Relaxed crystal structures

AgGaTeS (Cc), relaxed in r2SCANh:
{"group": "Cc", "cell": {"a": 8.573, "b": 8.602, "c": 6.884, "beta": 125.91}, "sites": [["Ag", "4a", 0, 0.1493, 0], ["Ga", "4a", 0.0378, 0.3898, 0.4999], ["Te", "4a", 0.1632, 0.1338, 0.7479], ["S", "4a", 0.1356, 0.3974, 0.2513]]}

CuGaTeSe (Cc), relaxed in r2SCANh:
{"group": "Cc", "cell": {"a": 8.23, "b": 8.23, "c": 7.038, "beta": 125.05}, "sites": [["Cu", "4a", 0, 0.1378, 0], ["Ga", "4a", 0.0234, 0.3852, 0.4994], ["Te", "4a", 0.1348, 0.1208, 0.75], ["Se", "4a", 0.1398, 0.3744, 0.2492]]}

CuInTeS (Cc), relaxed in r2SCANh:
{"group": "Cc", "cell": {"a": 8.296, "b": 8.297, "c": 7.199, "beta": 125.13}, "sites": [["Cu", "4a", 0, 0.1528, 0], ["In", "4a", 0.0417, 0.389, 0.4996], ["Te", "4a", 0.1318, 0.1081, 0.7509], ["S", "4a", 0.1601, 0.3642, 0.249]]}

CuAlTeS (Cc), relaxed in r2SCANh:
{"group": "Cc", "cell": {"a": 8.009, "b": 8.01, "c": 6.817, "beta": 124.74}, "sites": [["Cu", "4a", 0, 0.1508, 0], ["Al", "4a", 0.0446, 0.3938, 0.4987], ["Te", "4a", 0.1491, 0.1218, 0.7498], ["S", "4a", 0.1489, 0.3801, 0.249]]}

AgAlTeS (Cc), relaxed in r2SCANh:
{"group": "Cc", "cell": {"a": 8.555, "b": 8.593, "c": 6.851, "beta": 125.73}, "sites": [["Ag", "4a", 0, 0.1467, 0], ["Al", "4a", 0.0384, 0.3917, 0.4973], ["Te", "4a", 0.1646, 0.1359, 0.7468], ["S", "4a", 0.1323, 0.3999, 0.2481]]}
